Relaxed structures: Sc2Pt8As

One point defect at a time was put into Sc2Pt8As: Sc vacancy; Pt vacancy (site 2 of 3); Pt vacancy (site 3 of 3). The perfect cell has 33 atoms. Its lattice was held, and the atoms relaxed.

A neutral Sc vacancy in Sc2Pt8As (P4/mmm), 33-atom cell, relaxed in r2SCAN:
{"group": "Cmm2", "cell": {"a": 5.631, "b": 16.892, "c": 11.135}, "sites": [["As", "2b", 0, 0.5, 0.0038], ["As", "4e", 0, 0.1652, 0.0008], ["Pt", "2b", 0, 0.5, 0.3242], ["Pt", "2b", 0, 0.5, 0.6762], ["Pt", "4c", 0.25, 0.25, 0.1409], ["Pt", "4c", 0.25, 0.25, 0.4989], ["Pt", "4c", 0.25, 0.25, 0.8582], ["Pt", "4e", 0, 0.1647, 0.3226], ["Pt", "4e", 0, 0.1666, 0.6768], ["Pt", "8f", 0.2464, 0.0817, 0.1478], ["Pt", "8f", 0.2469, 0.082, 0.4966], ["Pt", "8f", 0.2495, 0.417, 0.8581], ["Sc", "2a", 0, 0, 0.6779], ["Sc", "4e", 0, 0.332, 0.3204], ["Sc", "4e", 0, 0.3351, 0.6748]]}

A neutral Sc vacancy in Sc2Pt8As (P4/mmm), 33-atom cell, relaxed in PBEsol:
{"group": "Cmm2", "cell": {"a": 5.601, "b": 16.802, "c": 11.052}, "sites": [["As", "2b", 0, 0.5, 0.0038], ["As", "4e", 0, 0.1651, 0.001], ["Pt", "2b", 0, 0.5, 0.3242], ["Pt", "2b", 0, 0.5, 0.676], ["Pt", "4c", 0.25, 0.25, 0.141], ["Pt", "4c", 0.25, 0.25, 0.499], ["Pt", "4c", 0.25, 0.25, 0.8583], ["Pt", "4e", 0, 0.1648, 0.3225], ["Pt", "4e", 0, 0.1666, 0.6768], ["Pt", "8f", 0.2465, 0.0817, 0.1479], ["Pt", "8f", 0.2469, 0.0821, 0.4966], ["Pt", "8f", 0.2494, 0.417, 0.8579], ["Sc", "2a", 0, 0, 0.6777], ["Sc", "4e", 0, 0.3321, 0.3204], ["Sc", "4e", 0, 0.335, 0.6751]]}

A neutral Pt vacancy (site 2 of 3) in Sc2Pt8As (P4/mmm), 33-atom cell, relaxed in r2SCAN:
{"group": "Cmm2", "cell": {"a": 5.631, "b": 16.892, "c": 11.135}, "sites": [["As", "2b", 0, 0.5, 0.0024], ["As", "4e", 0, 0.1678, 0], ["Pt", "2b", 0, 0.5, 0.6767], ["Pt", "4c", 0.25, 0.25, 0.1434], ["Pt", "4c", 0.25, 0.25, 0.4981], ["Pt", "4c", 0.25, 0.25, 0.8596], ["Pt", "4e", 0, 0.1655, 0.3215], ["Pt", "4e", 0, 0.1681, 0.6786], ["Pt", "8f", 0.2487, 0.418, 0.4992], ["Pt", "8f", 0.2498, 0.4168, 0.8588], ["Pt", "8f", 0.2499, 0.0825, 0.1416], ["Sc", "2a", 0, 0, 0.3207], ["Sc", "2a", 0, 0, 0.6797], ["Sc", "4e", 0, 0.3332, 0.6782], ["Sc", "4e", 0, 0.338, 0.321]]}

A neutral Pt vacancy (site 2 of 3) in Sc2Pt8As (P4/mmm), 33-atom cell, relaxed in PBEsol:
{"group": "Cmm2", "cell": {"a": 5.601, "b": 16.802, "c": 11.052}, "sites": [["As", "2b", 0, 0.5, 0.002], ["As", "4e", 0, 0.1676, 0.0002], ["Pt", "2b", 0, 0.5, 0.6769], ["Pt", "4c", 0.25, 0.25, 0.1436], ["Pt", "4c", 0.25, 0.25, 0.4981], ["Pt", "4c", 0.25, 0.25, 0.8594], ["Pt", "4e", 0, 0.1656, 0.3216], ["Pt", "4e", 0, 0.168, 0.6785], ["Pt", "8f", 0.2488, 0.418, 0.4994], ["Pt", "8f", 0.2498, 0.0826, 0.1417], ["Pt", "8f", 0.2499, 0.4168, 0.8586], ["Sc", "2a", 0, 0, 0.3208], ["Sc", "2a", 0, 0, 0.6795], ["Sc", "4e", 0, 0.3331, 0.6783], ["Sc", "4e", 0, 0.3381, 0.321]]}

A neutral Pt vacancy (site 3 of 3) in Sc2Pt8As (P4/mmm), 33-atom cell, relaxed in r2SCAN:
32
Lattice="3.9815 3.9815 0 -7.963 3.9815 0 0 0 11.1349" pbc="T T T"
As -1.941 1.987 0.04
As 1.941 1.995 0.04
As -1.991 5.972 0.008
Pt -1.999 3.928 1.566
Pt -5.964 4.035 1.566
Pt 1.991 3.982 1.562
Pt -0.004 5.912 1.573
Pt -3.978 6.032 1.573
Sc 0.015 0.05 3.531
Sc -0.015 3.931 3.531
Pt -2.001 1.967 3.551
Pt 2.001 2.014 3.551
Sc -3.982 3.982 3.562
Pt -1.991 5.972 3.559
Pt 0 1.991 5.535
Pt 1.991 3.982 5.541
Pt -5.971 3.987 5.554
Pt -1.992 3.976 5.554
Pt -3.972 5.983 5.57
Pt -0.01 5.962 5.57
Pt -1.977 1.995 7.558
Pt 1.977 1.987 7.558
Sc -3.982 3.982 7.573
Sc 0.006 3.992 7.568
Pt -1.991 5.972 7.568
Sc -3.987 7.953 7.568
Pt -3.956 2.001 9.6
Pt 0 1.991 9.588
Pt -5.98 3.972 9.58
Pt -1.983 3.991 9.58
Pt 1.991 3.982 9.573
Pt -4.007 5.962 9.6

A neutral Pt vacancy (site 3 of 3) in Sc2Pt8As (P4/mmm), 33-atom cell, relaxed in PBEsol:
32
Lattice="3.9602 3.9602 0 -7.9204 3.9602 0 0 0 11.0518" pbc="T T T"
As -1.91 1.977 0.049
As 1.91 1.983 0.049
As -1.98 5.94 0.006
Pt -1.99 3.916 1.556
Pt -5.93 4.004 1.556
Pt 1.98 3.96 1.552
Pt 0.001 5.887 1.558
Pt -3.961 5.994 1.558
Sc 0.014 0.049 3.503
Pt -1.993 1.959 3.527
Pt 1.993 2.001 3.527
Sc -0.014 3.911 3.503
Sc -3.96 3.96 3.535
Pt -1.98 5.94 3.532
Pt 0 1.98 5.495
Pt -5.94 3.965 5.513
Pt -1.98 3.955 5.513
Pt 1.98 3.96 5.5
Pt -0.01 5.93 5.527
Pt -3.95 5.951 5.527
Pt -1.969 1.983 7.5
Pt 1.969 1.977 7.5
Sc -3.96 3.96 7.518
Sc 0.006 3.972 7.511
Pt -1.98 5.94 7.512
Sc -3.966 7.908 7.511
Pt -3.933 1.99 9.53
Pt 0 1.98 9.5
Pt -5.949 3.954 9.507
Pt -1.972 3.967 9.507
Pt 1.98 3.96 9.505
Pt -3.987 5.93 9.53
